Relaxed structures: FeSi2

The outermost plane of Fe on both faces of a (110) film of FeSi2 was replaced by Cr, Mn or Co. The film has 12 atoms in its cell. They relaxed, at the in-plane lattice that an earlier step gave it.

A (110) film of FeSi2, about 8 Å thick, relaxed in PBEsol (VASP):
12
Lattice="3.7748 0 0 0 5.3384 0 0 0 18.6657" pbc="T T F"
Fe 1.887 2.669 6.347
Si 0 1.34 6.571
Si 0 3.998 6.571
Si 1.887 1.372 8.248
Si 1.887 3.967 8.248
Fe 0 0 8.474
Fe 1.887 2.669 10.191
Si 0 1.297 10.418
Si 0 4.041 10.418
Si 1.887 1.329 12.095
Si 1.887 4.009 12.095
Fe 0 0 12.318

A (110) film of FeSi2, about 8 Å thick, relaxed in LDA (SIESTA):
12
Lattice="3.7748 0 0 0 5.3384 0 0 0 18.6657" pbc="T T F"
Fe 1.887 2.669 6.396
Si 0 1.355 6.598
Si 0 3.983 6.598
Si 1.887 1.366 8.282
Si 1.887 3.972 8.282
Fe 0 0 8.461
Fe 1.887 2.669 10.204
Si 0 1.303 10.384
Si 0 4.036 10.384
Si 1.887 1.314 12.068
Si 1.887 4.024 12.068
Fe 0 0 12.27

A (110) film of FeSi2, about 8 Å thick, with Cr for the outermost Fe, spin-polarized, relaxed in PBEsol (VASP) (doubtful):
12
Lattice="3.7748 0 0 0 5.3384 0 0 0 18.9548" pbc="T T F"
Cr 1.887 2.669 6.2
Si 0 1.211 6.675
Si 0 4.127 6.675
Si 1.887 1.381 8.326
Si 1.887 3.957 8.326
Fe 0 0 8.693
Fe 1.887 2.669 10.262
Si 0 1.288 10.629
Si 0 4.051 10.629
Si 1.887 1.458 12.279
Si 1.887 3.88 12.279
Cr 0 0 12.754

A (110) film of FeSi2, about 8 Å thick, with Mn for the outermost Fe, spin-polarized, relaxed in PBEsol (VASP) (doubtful):
12
Lattice="3.7748 0 0 0 5.3384 0 0 0 18.9548" pbc="T T F"
Mn 1.887 2.669 6.302
Si 0 1.204 6.642
Si 0 4.134 6.642
Si 1.887 1.388 8.348
Si 1.887 3.951 8.348
Fe 0 0 8.67
Fe 1.887 2.669 10.284
Si 0 1.282 10.606
Si 0 4.057 10.606
Si 1.887 1.465 12.313
Si 1.887 3.873 12.313
Mn 0 0 12.653

A (110) film of FeSi2, about 8 Å thick, with Co for the outermost Fe, relaxed in PBEsol (VASP):
12
Lattice="3.7748 0 0 0 5.3384 0 0 0 18.9548" pbc="T T F"
Co 1.887 2.669 6.584
Si 0 1.366 6.745
Si 0 3.972 6.745
Si 1.887 1.347 8.485
Si 1.887 3.992 8.485
Fe 0 0 8.564
Fe 1.887 2.669 10.391
Si 0 1.323 10.47
Si 0 4.016 10.47
Si 1.887 1.303 12.21
Si 1.887 4.035 12.21
Co 0 0 12.37

A (110) film of FeSi2, about 8 Å thick, with Co for the outermost Fe, relaxed in LDA (SIESTA):
12
Lattice="3.7748 0 0 0 5.3384 0 0 0 18.9548" pbc="T T F"
Co 1.887 2.669 6.643
Si 0 1.383 6.762
Si 0 3.955 6.762
Fe 0 0 8.546
Si 1.887 1.342 8.515
Si 1.887 3.996 8.515
Si 0 1.327 10.44
Fe 1.887 2.669 10.409
Si 0 4.011 10.44
Si 1.887 1.286 12.193
Si 1.887 4.052 12.193
Co 0 0 12.312
